Relaxed point defects in Ca2Sb (I4/mmm)

Each is one defect in a periodic cell, named by the atoms that it adds and removes. Nearby atoms may have rearranged, and its site needn't be the most stable one. Unless it was free, the lattice is the bulk crystal's, which may come from another functional.

One Ca vacancy (Ca39Sb20), relaxed in r2SCAN:
59
Lattice="7.1502 2.3834 8.3468 7.1502 -7.1502 -8.3468 11.9171 -2.3834 -25.0404" pbc="T T T"
Ca 16.779 -7.147 -30.4
Sb 16.682 -7.138 -27.275
Sb 21.508 -7.092 -27.256
Ca 19.044 -7.132 -25.023
Ca 24.056 -7 -25.035
Ca 16.601 -4.709 -25.032
Sb 16.671 -7.138 -22.788
Sb 21.506 -7.096 -22.788
Sb 11.926 -2.409 -22.703
Ca 19.046 -4.765 -22.109
Ca 14.274 -4.744 -22.108
Ca 16.647 -7.177 -19.627
Ca 11.939 -2.4 -19.58
Ca 16.696 -2.346 -19.624
Sb 19.054 -4.796 -18.958
Sb 14.313 -4.735 -18.94
Ca 14.298 -7.118 -16.69
Ca 16.684 -4.767 -16.694
Ca 21.424 -4.8 -16.7
Ca 11.944 -4.733 -16.687
Ca 9.534 -2.383 -16.694
Ca 19.069 -2.416 -16.697
Ca 14.375 -2.304 -16.674
Sb 9.536 -4.779 -14.459
Sb 19.055 -4.799 -14.447
Sb 14.314 -4.737 -14.429
Ca 11.935 -7.161 -13.76
Ca 7.128 -2.367 -13.807
Ca 11.923 -2.387 -13.762
Ca 16.721 -2.356 -13.76
Ca 9.438 -4.77 -11.334
Ca 14.321 -4.768 -11.279
Ca 19.094 -4.79 -11.28
Ca 14.294 0.004 -11.279
Sb 7.142 -2.358 -10.684
Sb 11.862 -2.438 -10.599
Sb 16.696 -2.396 -10.599
Ca 11.97 -4.77 -8.357
Ca 16.766 -4.825 -8.355
Ca 9.312 -2.534 -8.352
Ca 14.324 -2.402 -8.364
Ca 11.843 -0.08 -8.366
Ca 4.979 -2.529 -8.348
Sb 11.859 -2.442 -6.131
Sb 7.147 -2.344 -6.011
Ca 14.315 -4.798 -5.456
Ca 9.443 -4.754 -5.353
Ca 9.522 -0.037 -5.416
Ca 12.008 -2.396 -2.993
Ca 7.135 -2.353 -2.89
Sb 14.304 -4.806 -2.336
Sb 4.71 0.041 -2.238
Sb 9.597 -0.047 -2.238
Ca 9.481 -2.38 0.01
Ca 7.15 0 0
Ca 2.171 0.145 0.002
Sb 4.703 0.047 2.238
Sb 9.591 -0.041 2.238
Ca 9.515 0.011 5.414
